Relaxed surfaces of Ni2NbBO6 (Pnma)

Miller indices refer to the conventional cell with roughly a = 10.1 Å, b = 8.6 Å, c = 4.5 Å. A slab's termination, or an adsorbate's site, needn't be the most stable one. Unless it was free, the lattice is the bulk crystal's, which may come from another functional.

A (210) slab with H2O added as an adsorbate (16 B, 2 H, 16 Nb, 32 Ni and 97 O atoms, net moment 2 μB), relaxed in r2SCAN+U with the first 52 atoms held:
163
Lattice="8.9931 0 0 0 19.9981 0 0 0 22.785" pbc="T T F"
O 0.991 8.582 6.266
O 5.491 8.581 6.267
O 1.251 18.583 6.264
O 5.748 18.583 6.267
O 3.45 6.519 6.416
O 7.941 6.521 6.419
O 3.293 16.521 6.416
O 7.789 16.52 6.417
Ni 0.118 0.094 6.621
Ni 4.614 0.095 6.621
Ni 2.125 10.091 6.621
Ni 6.624 10.093 6.622
O 3.663 1.899 6.749
O 1.116 3.38 6.705
O 5.612 3.379 6.704
O 3.076 11.898 6.749
O 1.127 13.378 6.702
O 5.625 13.378 6.704
O 8.159 1.901 6.75
Ni 2.195 5.126 6.784
Ni 6.687 5.124 6.782
O 7.574 11.897 6.751
Ni 0.051 15.122 6.782
Ni 4.548 15.125 6.781
B 4.323 3.087 6.977
B 8.819 3.089 6.978
B 2.416 13.087 6.977
B 6.914 13.087 6.977
Nb 4.386 7.723 7.441
Nb 8.88 7.723 7.442
Nb 2.355 17.724 7.44
Nb 6.852 17.724 7.441
O 3.491 3.944 7.757
O 7.987 3.946 7.758
O 3.25 13.945 7.754
O 7.746 13.944 7.757
O 3.247 9.151 7.889
O 7.744 9.153 7.893
O 3.492 19.153 7.891
O 7.99 19.153 7.891
O 1.211 0.829 8.028
O 5.708 0.829 8.029
O 1.032 10.827 8.029
O 5.527 10.829 8.026
O 1.168 6.066 8.122
O 5.666 6.064 8.124
O 1.074 16.065 8.121
O 5.571 16.065 8.122
Nb 2.228 2.28 8.37
Nb 6.726 2.279 8.37
Nb 0.015 12.277 8.37
Nb 4.511 12.28 8.368
B 1.824 6.778 9.249
B 0.416 16.776 9.249
B 4.913 16.776 9.249
Ni 4.392 4.974 9.291
Ni 8.886 4.974 9.289
O 3.239 6.733 9.283
O 7.737 6.733 9.296
B 6.324 6.775 9.254
O 1.126 8.067 9.267
O 5.623 8.065 9.276
Ni 2.348 14.974 9.286
Ni 6.845 14.973 9.288
O 3.499 16.734 9.284
O 7.996 16.733 9.284
O 1.115 18.066 9.274
O 5.611 18.066 9.275
O 1.109 3.292 9.431
O 5.613 3.298 9.431
O 1.131 13.298 9.425
O 5.627 13.295 9.429
Ni 2.116 9.786 9.467
Ni 6.614 9.786 9.464
Ni 0.125 19.785 9.469
Ni 4.621 19.784 9.47
O 3.289 1.447 9.767
O 7.787 1.451 9.768
O 7.939 11.449 9.76
O 3.457 11.451 9.769
O 1.199 6.002 10.514
O 5.703 6.01 10.532
O 1.043 16.002 10.519
O 5.54 16.002 10.52
Ni 4.354 7.661 10.81
Ni 8.867 7.665 10.832
Ni 2.373 17.663 10.816
Ni 6.871 17.663 10.816
O 3.368 4.154 10.852
O 7.877 4.177 10.877
O 3.364 14.157 10.855
O 7.862 14.154 10.857
O 1.249 0.718 11.002
B 2.663 0.676 11.035
O 5.746 0.717 11.001
B 7.16 0.674 11.036
Ni 0.095 2.48 11.003
Ni 4.594 2.48 10.996
O 3.387 9.391 11
O 7.875 9.386 11.001
O 0.992 10.747 10.983
B 4.083 10.682 11.03
O 5.498 10.713 11.002
B 8.572 10.682 11.027
Ni 2.148 12.483 10.997
Ni 6.642 12.477 10.997
O 3.361 19.382 11.011
O 7.859 19.382 11.009
Nb 2.248 5.168 11.912
Nb 6.758 5.189 11.94
Nb 4.48 15.17 11.917
Nb 8.978 15.169 11.917
O 3.322 1.386 12.163
O 7.816 1.383 12.165
O 1.059 8.361 12.248
O 3.429 11.385 12.164
O 7.907 11.38 12.157
O 3.272 6.61 12.251
O 7.787 6.636 12.343
O 3.462 16.619 12.257
O 7.959 16.619 12.257
O 5.461 8.295 12.395
O 1.244 18.293 12.394
O 5.741 18.295 12.394
O 0.998 3.498 12.547
O 5.496 3.517 12.521
O 1.246 13.5 12.532
O 5.745 13.502 12.531
Nb 2.129 9.703 12.801
Nb 6.638 9.692 12.819
Nb 0.107 19.722 12.844
Nb 4.599 19.721 12.842
B 0.145 4.347 13.31
B 4.658 4.363 13.306
B 2.081 14.356 13.31
B 6.577 14.363 13.308
Ni 2.3 2.32 13.509
Ni 6.783 2.32 13.501
O 0.782 5.554 13.517
O 5.315 5.552 13.539
Ni 4.464 12.311 13.5
Ni 8.933 12.316 13.493
O 1.422 15.545 13.538
O 5.915 15.549 13.537
O 7.854 4.049 13.585
O 3.37 4.07 13.582
O 3.371 14.061 13.582
O 7.866 14.07 13.583
Ni 4.351 7.339 13.673
Ni 2.365 17.352 13.663
Ni 6.863 17.355 13.662
Ni 8.762 7.195 13.79
O 1.143 10.878 13.847
O 1.047 0.921 13.871
O 5.531 0.927 13.869
O 5.719 10.896 13.863
O 7.731 8.754 13.964
O 3.496 18.863 14.018
O 7.994 18.865 14.018
O 3.137 8.769 14.087
H 1.723 8.08 14.94
O 0.821 7.816 15.27
H 0.375 8.659 15.448

A (210) slab with H2O added as an adsorbate (16 B, 2 H, 16 Nb, 32 Ni and 97 O atoms), relaxed in r2SCAN+U with the first 52 atoms held:
163
Lattice="8.9931 0 0 0 19.9981 0 0 0 22.785" pbc="T T F"
O 0.991 8.582 6.266
O 5.491 8.581 6.267
O 1.251 18.583 6.264
O 5.748 18.583 6.267
O 3.45 6.519 6.416
O 7.941 6.521 6.419
O 3.293 16.521 6.416
O 7.789 16.52 6.417
Ni 0.118 0.094 6.621
Ni 4.614 0.095 6.621
Ni 2.125 10.091 6.621
Ni 6.624 10.093 6.622
O 3.663 1.899 6.749
O 1.116 3.38 6.705
O 5.612 3.379 6.704
O 3.076 11.898 6.749
O 1.127 13.378 6.702
O 5.625 13.378 6.704
O 8.159 1.901 6.75
Ni 2.195 5.126 6.784
Ni 6.687 5.124 6.782
O 7.574 11.897 6.751
Ni 0.051 15.122 6.782
Ni 4.548 15.125 6.781
B 4.323 3.087 6.977
B 8.819 3.089 6.978
B 2.416 13.087 6.977
B 6.914 13.087 6.977
Nb 4.386 7.723 7.441
Nb 8.88 7.723 7.442
Nb 2.355 17.724 7.44
Nb 6.852 17.724 7.441
O 3.491 3.944 7.757
O 7.987 3.946 7.758
O 3.25 13.945 7.754
O 7.746 13.944 7.757
O 3.247 9.151 7.889
O 7.744 9.153 7.893
O 3.492 19.153 7.891
O 7.99 19.153 7.891
O 1.211 0.829 8.028
O 5.708 0.829 8.029
O 1.032 10.827 8.029
O 5.527 10.829 8.026
O 1.168 6.066 8.122
O 5.666 6.064 8.124
O 1.074 16.065 8.121
O 5.571 16.065 8.122
Nb 2.228 2.28 8.37
Nb 6.726 2.279 8.37
Nb 0.015 12.277 8.37
Nb 4.511 12.28 8.368
B 1.829 6.778 9.248
B 6.324 6.777 9.249
B 0.414 16.776 9.247
Ni 4.394 4.972 9.286
Ni 8.889 4.972 9.286
O 3.242 6.734 9.285
O 7.737 6.734 9.284
O 1.133 8.069 9.274
O 5.625 8.067 9.275
Ni 2.348 14.975 9.285
Ni 6.838 14.973 9.289
O 3.496 16.736 9.28
O 7.994 16.735 9.281
B 4.912 16.772 9.255
O 1.113 18.067 9.271
O 5.61 18.067 9.273
O 1.115 3.299 9.431
O 5.611 3.298 9.43
O 1.131 13.29 9.431
O 5.628 13.29 9.429
Ni 2.127 9.79 9.467
Ni 6.614 9.788 9.47
Ni 0.124 19.784 9.469
Ni 4.621 19.784 9.469
O 7.788 1.45 9.765
O 3.291 1.451 9.765
O 3.456 11.448 9.774
O 7.953 11.446 9.772
O 1.201 6.004 10.52
O 5.697 6.004 10.521
O 1.038 16.004 10.515
O 5.53 16.005 10.518
Ni 4.369 7.664 10.819
Ni 8.863 7.661 10.807
O 3.363 14.157 10.843
Ni 2.374 17.667 10.811
Ni 6.862 17.666 10.813
O 3.382 4.158 10.856
O 7.873 4.156 10.854
O 7.848 14.152 10.856
O 1.25 0.722 10.998
B 2.664 0.679 11.034
O 5.746 0.721 11
B 7.16 0.677 11.035
Ni 0.1 2.478 10.996
Ni 4.598 2.478 10.997
O 3.379 9.388 11.022
O 7.885 9.382 11.001
O 1.001 10.719 11.006
O 5.496 10.713 11.008
B 8.575 10.678 11.027
Ni 2.159 12.487 11.008
Ni 6.631 12.476 11.012
O 3.362 19.387 11.011
O 7.856 19.386 11.011
B 4.083 10.688 11.053
Nb 2.264 5.169 11.913
Nb 6.761 5.171 11.914
Nb 4.464 15.167 11.927
Nb 8.961 15.18 11.908
O 3.321 1.391 12.161
O 7.817 1.39 12.161
O 7.785 6.62 12.25
O 3.428 11.387 12.181
O 7.923 11.38 12.162
O 3.453 16.631 12.247
O 7.948 16.632 12.246
O 3.273 6.627 12.262
O 1.008 8.301 12.384
O 5.498 8.29 12.399
O 1.241 18.307 12.386
O 5.738 18.303 12.396
O 1.001 3.51 12.527
O 5.498 3.511 12.531
O 1.243 13.525 12.534
O 5.723 13.498 12.544
Nb 2.139 9.724 12.81
Nb 6.656 9.713 12.844
Nb 0.102 19.728 12.843
Nb 4.601 19.729 12.844
B 0.17 4.366 13.309
B 4.664 4.367 13.31
B 2.063 14.409 13.304
B 6.559 14.358 13.305
Ni 2.297 2.326 13.502
Ni 6.794 2.327 13.503
O 0.833 5.552 13.541
O 5.323 5.556 13.539
Ni 8.926 12.346 13.49
O 1.382 15.584 13.531
O 5.913 15.555 13.531
O 3.375 4.075 13.581
O 7.873 4.076 13.581
Ni 4.412 12.328 13.63
O 3.356 14.148 13.562
O 7.854 14.074 13.574
Ni 8.88 7.345 13.659
Ni 4.377 7.355 13.66
Ni 2.36 17.368 13.657
Ni 6.86 17.355 13.662
O 1.04 0.935 13.868
O 5.538 0.935 13.869
O 1.206 10.941 13.881
O 5.756 10.904 13.88
O 7.764 8.85 14.022
O 3.246 8.892 14.016
O 3.494 18.875 14.019
O 7.993 18.867 14.018
H 2.48 11.414 14.92
O 3.406 11.603 15.227
H 3.796 10.72 15.323

A (210) slab with H2O added as an adsorbate (16 B, 2 H, 16 Nb, 32 Ni and 97 O atoms), relaxed in r2SCAN+U with the first 52 atoms held:
163
Lattice="8.9931 0 0 0 19.9981 0 0 0 22.785" pbc="T T F"
O 0.991 8.582 6.266
O 5.491 8.581 6.267
O 1.251 18.583 6.264
O 5.748 18.583 6.267
O 3.45 6.519 6.416
O 7.941 6.521 6.419
O 3.293 16.521 6.416
O 7.789 16.52 6.417
Ni 0.118 0.094 6.621
Ni 4.614 0.095 6.621
Ni 2.125 10.091 6.621
Ni 6.624 10.093 6.622
O 3.663 1.899 6.749
O 1.116 3.38 6.705
O 5.612 3.379 6.704
O 3.076 11.898 6.749
O 1.127 13.378 6.702
O 5.625 13.378 6.704
O 8.159 1.901 6.75
Ni 2.195 5.126 6.784
Ni 6.687 5.124 6.782
O 7.574 11.897 6.751
Ni 0.051 15.122 6.782
Ni 4.548 15.125 6.781
B 4.323 3.087 6.977
B 8.819 3.089 6.978
B 2.416 13.087 6.977
B 6.914 13.087 6.977
Nb 4.386 7.723 7.441
Nb 8.88 7.723 7.442
Nb 2.355 17.724 7.44
Nb 6.852 17.724 7.441
O 3.491 3.944 7.757
O 7.987 3.946 7.758
O 3.25 13.945 7.754
O 7.746 13.944 7.757
O 3.247 9.151 7.889
O 7.744 9.153 7.893
O 3.492 19.153 7.891
O 7.99 19.153 7.891
O 1.211 0.829 8.028
O 5.708 0.829 8.029
O 1.032 10.827 8.029
O 5.527 10.829 8.026
O 1.168 6.066 8.122
O 5.666 6.064 8.124
O 1.074 16.065 8.121
O 5.571 16.065 8.122
Nb 2.228 2.28 8.37
Nb 6.726 2.279 8.37
Nb 0.015 12.277 8.37
Nb 4.511 12.28 8.368
B 0.416 16.777 9.247
B 4.913 16.777 9.247
Ni 4.397 4.973 9.294
Ni 8.888 4.975 9.289
O 3.24 6.735 9.284
O 7.738 6.737 9.289
B 1.825 6.776 9.253
B 6.323 6.775 9.256
O 1.124 8.066 9.277
O 5.623 8.067 9.275
Ni 2.349 14.975 9.286
Ni 6.845 14.975 9.286
O 3.499 16.733 9.284
O 7.996 16.734 9.284
O 1.115 18.066 9.272
O 5.611 18.067 9.272
O 1.112 3.296 9.427
O 5.615 3.298 9.429
O 1.13 13.297 9.428
O 5.624 13.298 9.427
Ni 2.114 9.782 9.464
Ni 6.613 9.784 9.468
Ni 0.127 19.785 9.468
Ni 4.623 19.786 9.468
O 3.291 1.447 9.765
O 7.788 1.447 9.765
O 3.444 11.447 9.765
O 7.945 11.447 9.765
O 1.204 6.005 10.518
O 5.707 6.011 10.529
O 1.043 16.003 10.518
O 5.54 16.004 10.518
Ni 4.365 7.661 10.816
Ni 8.856 7.662 10.829
Ni 2.374 17.667 10.814
Ni 6.87 17.666 10.814
O 3.382 4.148 10.855
O 7.883 4.173 10.865
O 3.361 14.157 10.858
O 7.86 14.156 10.855
O 1.253 0.714 11
B 2.668 0.674 11.032
O 5.75 0.715 11
B 7.163 0.672 11.035
Ni 0.098 2.475 10.993
Ni 4.601 2.48 10.998
O 3.373 9.387 11.011
O 7.866 9.386 11.013
O 0.988 10.719 11.002
B 4.07 10.685 11.025
O 5.482 10.725 10.991
B 8.564 10.675 11.035
Ni 2.14 12.483 10.995
Ni 6.638 12.482 10.994
O 3.366 19.381 11.008
O 7.861 19.381 11.008
Nb 2.261 5.166 11.914
Nb 6.783 5.198 11.937
Nb 4.478 15.178 11.914
Nb 8.974 15.175 11.914
O 3.328 1.382 12.161
O 7.822 1.381 12.162
O 3.41 11.388 12.16
O 7.907 11.391 12.16
O 3.277 6.622 12.255
O 7.799 6.639 12.308
O 3.459 16.625 12.258
O 7.955 16.622 12.256
O 0.994 8.318 12.373
O 5.472 8.304 12.405
O 1.244 18.295 12.39
O 5.742 18.296 12.392
O 1.011 3.474 12.512
O 5.511 3.51 12.523
O 1.241 13.505 12.533
O 5.738 13.511 12.524
Nb 2.132 9.721 12.812
Nb 6.615 9.737 12.843
Nb 0.11 19.727 12.843
Nb 4.606 19.728 12.843
B 0.187 4.337 13.296
B 4.674 4.358 13.302
B 2.072 14.368 13.31
B 6.57 14.366 13.308
Ni 2.309 2.32 13.503
Ni 6.801 2.328 13.5
O 0.861 5.514 13.517
O 5.33 5.55 13.539
Ni 4.433 12.34 13.496
Ni 8.932 12.327 13.494
O 1.412 15.555 13.535
O 5.911 15.554 13.536
O 3.386 4.065 13.578
O 7.889 4.061 13.58
O 3.361 14.078 13.585
O 7.859 14.071 13.582
Ni 4.372 7.338 13.665
Ni 2.366 17.363 13.663
Ni 6.863 17.361 13.663
Ni 8.93 7.368 13.758
O 1.053 0.923 13.87
O 5.545 0.931 13.866
O 1.18 10.902 13.856
O 5.672 10.943 13.868
O 7.706 8.911 14.029
O 3.502 18.869 14.019
O 7.999 18.867 14.018
O 3.182 8.821 14.061
H 1.868 8.26 15.104
O 0.965 7.99 15.409
H 0.51 8.826 15.585

A (210) slab (16 B, 16 Nb, 32 Ni and 96 O atoms), relaxed in r2SCAN+U with the first 52 atoms held:
160
Lattice="8.9931 0 0 0 19.9981 0 0 0 22.785" pbc="T T F"
O 0.991 8.582 6.266
O 5.491 8.581 6.267
O 1.251 18.583 6.264
O 5.748 18.583 6.267
O 3.45 6.519 6.416
O 7.941 6.521 6.419
O 3.293 16.521 6.416
O 7.789 16.52 6.417
Ni 0.118 0.094 6.621
Ni 4.614 0.095 6.621
Ni 2.125 10.091 6.621
Ni 6.624 10.093 6.622
O 3.663 1.899 6.749
O 1.116 3.38 6.705
O 5.612 3.379 6.704
O 3.076 11.898 6.749
O 1.127 13.378 6.702
O 5.625 13.378 6.704
O 8.159 1.901 6.75
Ni 2.195 5.126 6.784
Ni 6.687 5.124 6.782
O 7.574 11.897 6.751
Ni 0.051 15.122 6.782
Ni 4.548 15.125 6.781
B 4.323 3.087 6.977
B 8.819 3.089 6.978
B 2.416 13.087 6.977
B 6.914 13.087 6.977
Nb 4.386 7.723 7.441
Nb 8.88 7.723 7.442
Nb 2.355 17.724 7.44
Nb 6.852 17.724 7.441
O 3.491 3.944 7.757
O 7.987 3.946 7.758
O 3.25 13.945 7.754
O 7.746 13.944 7.757
O 3.247 9.151 7.889
O 7.744 9.153 7.893
O 3.492 19.153 7.891
O 7.99 19.153 7.891
O 1.211 0.829 8.028
O 5.708 0.829 8.029
O 1.032 10.827 8.029
O 5.527 10.829 8.026
O 1.168 6.066 8.122
O 5.666 6.064 8.124
O 1.074 16.065 8.121
O 5.571 16.065 8.122
Nb 2.228 2.28 8.37
Nb 6.726 2.279 8.37
Nb 0.015 12.277 8.37
Nb 4.511 12.28 8.368
B 0.417 16.776 9.249
B 4.913 16.776 9.25
Ni 4.392 4.974 9.288
Ni 8.889 4.974 9.288
O 3.24 6.735 9.284
O 7.737 6.735 9.285
B 1.827 6.778 9.25
B 6.323 6.777 9.251
O 1.128 8.068 9.275
O 5.625 8.067 9.274
Ni 2.348 14.974 9.286
Ni 6.844 14.973 9.287
O 3.499 16.734 9.283
O 7.996 16.734 9.284
O 1.115 18.067 9.274
O 5.611 18.067 9.274
O 1.114 3.296 9.43
O 5.611 3.296 9.43
O 1.131 13.295 9.428
O 5.626 13.295 9.429
Ni 2.119 9.785 9.469
Ni 6.614 9.786 9.469
Ni 0.125 19.785 9.469
Ni 4.621 19.785 9.469
O 3.291 1.449 9.766
O 7.788 1.448 9.766
O 3.449 11.447 9.765
O 7.947 11.448 9.767
O 1.2 6.006 10.52
O 5.696 6.006 10.521
O 1.043 16.004 10.519
O 5.538 16.005 10.519
Ni 4.366 7.667 10.816
Ni 8.863 7.667 10.817
Ni 2.373 17.666 10.815
Ni 6.87 17.666 10.815
O 3.377 4.157 10.856
O 7.874 4.157 10.856
O 3.362 14.157 10.855
O 7.858 14.156 10.856
O 1.251 0.718 11
B 2.664 0.676 11.035
O 5.748 0.717 11.001
B 7.161 0.675 11.036
Ni 0.099 2.479 10.999
Ni 4.596 2.479 10.999
O 3.377 9.385 11.01
O 7.873 9.385 11.011
O 0.993 10.717 11
B 4.076 10.676 11.034
O 5.49 10.718 11
B 8.572 10.675 11.035
Ni 2.145 12.479 10.997
Ni 6.641 12.478 10.999
O 3.363 19.384 11.011
O 7.86 19.383 11.011
Nb 2.263 5.175 11.915
Nb 6.759 5.174 11.915
Nb 4.477 15.174 11.915
Nb 8.973 15.174 11.914
O 3.322 1.387 12.163
O 7.819 1.386 12.163
O 3.418 11.387 12.162
O 7.915 11.386 12.163
O 3.279 6.627 12.257
O 7.775 6.625 12.257
O 3.459 16.624 12.256
O 7.956 16.624 12.255
O 0.998 8.301 12.396
O 5.495 8.301 12.395
O 1.245 18.299 12.394
O 5.742 18.298 12.395
O 1 3.51 12.529
O 5.496 3.509 12.53
O 1.243 13.51 12.528
O 5.738 13.508 12.529
Nb 2.137 9.729 12.844
Nb 6.633 9.728 12.844
Nb 0.106 19.726 12.844
Nb 4.603 19.726 12.844
B 0.168 4.367 13.309
B 4.664 4.366 13.31
B 2.074 14.367 13.309
B 6.571 14.366 13.309
Ni 2.297 2.328 13.502
Ni 6.794 2.328 13.502
O 0.827 5.556 13.535
O 5.324 5.555 13.536
Ni 4.441 12.328 13.502
Ni 8.94 12.328 13.501
O 1.413 15.555 13.537
O 5.911 15.554 13.535
O 3.374 4.074 13.582
O 7.872 4.074 13.582
O 3.363 14.075 13.582
O 7.861 14.073 13.582
Ni 4.372 7.361 13.664
Ni 8.868 7.361 13.664
Ni 2.366 17.359 13.664
Ni 6.864 17.359 13.664
O 1.043 0.932 13.867
O 5.541 0.931 13.868
O 1.202 10.934 13.867
O 5.697 10.933 13.868
O 3.244 8.874 14.019
O 7.738 8.872 14.021
O 3.499 18.868 14.02
O 7.995 18.869 14.02
